Relaxed crystal structures

Ca4NiIr3O14 (R-3m), relaxed in r2SCAN:
{"group": "R-3m", "cell": {"a": 7.208, "c": 17.29}, "sites": [["Ca", "3b", 0, 0, 0.5], ["Ca", "9e", 0.5, 0, 0], ["Ni", "3a", 0, 0, 0], ["Ir", "9d", 0.5, 0, 0.5], ["O", "6c", 0, 0, 0.3733], ["O", "18h", 0.8709, 0.1291, 0.0601], ["O", "18h", 0.1322, 0.8678, 0.1922]]}

Ca4MgIr3O14 (R-3m), relaxed in r2SCAN:
{"group": "R-3m", "cell": {"a": 7.251, "c": 17.71}, "sites": [["Ca", "3b", 0, 0, 0.5], ["Ca", "9e", 0.5, 0, 0], ["Mg", "3a", 0, 0, 0], ["Ir", "9d", 0.5, 0, 0.5], ["O", "6c", 0, 0, 0.3752], ["O", "18h", 0.8639, 0.1361, 0.0636], ["O", "18h", 0.1326, 0.8674, 0.1875]]}

SrCa3Mg2Ir2O12 (Pn-3), relaxed in r2SCAN:
{"group": "Pn-3", "origin": 2, "cell": {"a": 7.765}, "sites": [["Sr", "2a", 0.25, 0.25, 0.25], ["Ca", "6d", 0.25, 0.75, 0.75], ["Mg", "4b", 0, 0, 0], ["Ir", "4c", 0.5, 0.5, 0.5], ["O", "24h", 0.2578, 0.462, 0.535]]}

SrCa3Ni2Ir2O12 (Pnn2), relaxed in r2SCAN:
{"group": "Pnn2", "cell": {"a": 7.677, "b": 7.758, "c": 7.721}, "sites": [["Sr", "2a", 0, 0, 0], ["Ca", "2a", 0, 0, 0.4897], ["Ca", "2b", 0, 0.5, 0.0065], ["Ca", "2b", 0, 0.5, 0.5588], ["Ni", "4c", 0.2498, 0.2523, 0.2523], ["Ir", "4c", 0.2475, 0.7448, 0.2503], ["O", "4c", 0.0039, 0.7243, 0.2071], ["O", "4c", 0.0055, 0.2817, 0.8009], ["O", "4c", 0.2043, 0.2889, 0.5072], ["O", "4c", 0.2081, 0.711, 0.4945], ["O", "4c", 0.2123, 0.0048, 0.706], ["O", "4c", 0.2213, 0.9937, 0.2822]]}

NaCaAlIrO6 (P4/n), relaxed in r2SCAN:
{"group": "P4/n", "origin": 2, "cell": {"a": 5.257, "c": 7.642}, "sites": [["Na", "2a", 0.25, 0.75, 0], ["Ca", "2b", 0.25, 0.75, 0.5], ["Ir", "2c", 0.25, 0.25, 0.2444], ["Al", "2c", 0.25, 0.25, 0.7546], ["O", "2c", 0.25, 0.25, 0.9989], ["O", "2c", 0.25, 0.25, 0.5009], ["O", "8g", 0.554, 0.4516, 0.2548]]}

Na2Ca6Mg3MnIr4O24 (P-1), relaxed in r2SCAN:
{"group": "P-1", "cell": {"a": 7.645, "b": 7.65, "c": 7.665, "alpha": 90.96, "beta": 90.09, "gamma": 90.1}, "sites": [["Na", "2i", 0.2536, 0.2736, 0.2288], ["Ca", "2i", 0.2507, 0.2689, 0.7253], ["Ca", "2i", 0.254, 0.7713, 0.2175], ["Ca", "2i", 0.2543, 0.7839, 0.736], ["Mg", "1a", 0, 0, 0], ["Mg", "1e", 0.5, 0.5, 0], ["Mg", "1f", 0.5, 0, 0.5], ["Mn", "1g", 0, 0.5, 0.5], ["Ir", "1b", 0, 0, 0.5], ["Ir", "1c", 0, 0.5, 0], ["Ir", "1d", 0.5, 0, 0], ["Ir", "1h", 0.5, 0.5, 0.5], ["O", "2i", 0.037, 0.5533, 0.2554], ["O", "2i", 0.044, 0.0424, 0.7423], ["O", "2i", 0.0447, 0.2522, 0.4543], ["O", "2i", 0.052, 0.7401, 0.9605], ["O", "2i", 0.2405, 0.4482, 0.9724], ["O", "2i", 0.2413, 0.9471, 0.4694], ["O", "2i", 0.2457, 0.5341, 0.5543], ["O", "2i", 0.2582, 0.0306, 0.0486], ["O", "2i", 0.4521, 0.7565, 0.9612], ["O", "2i", 0.4546, 0.0459, 0.757], ["O", "2i", 0.4626, 0.2595, 0.4519], ["O", "2i", 0.4674, 0.554, 0.261]]}

CaMnIrO6 (P-31c), relaxed in r2SCAN:
{"group": "P-31c", "cell": {"a": 5.042, "c": 9.978}, "sites": [["Ca", "2b", 0, 0, 0], ["Mn", "2c", "1/3", "2/3", 0.25], ["Ir", "2d", "2/3", "1/3", 0.25], ["O", "12i", 0.3678, 0.9939, 0.1457]]}

Ca2ZnIrO6 (P21/c), relaxed in r2SCAN:
{"group": "P2_1/n", "cell": {"a": 5.386, "b": 5.594, "c": 7.661, "beta": 89.85}, "sites": [["Ca", "4e", 0.9854, 0.0604, 0.2484], ["Zn", "2c", 0, 0.5, 0], ["Ir", "2b", 0.5, 0, 0], ["O", "4e", 0.0961, 0.4697, 0.2579], ["O", "4e", 0.6863, 0.2867, 0.0523], ["O", "4e", 0.2087, 0.1913, 0.953]]}

NaCaAlIrO6 (P4/n), relaxed in r2SCANh:
{"group": "P4/n", "origin": 2, "cell": {"a": 5.243, "c": 7.62}, "sites": [["Na", "2a", 0.25, 0.75, 0], ["Ca", "2b", 0.25, 0.75, 0.5], ["Ir", "2c", 0.25, 0.25, 0.244], ["Al", "2c", 0.25, 0.25, 0.7542], ["O", "2c", 0.25, 0.25, 0.9996], ["O", "2c", 0.25, 0.25, 0.5001], ["O", "8g", 0.5525, 0.452, 0.2548]]}
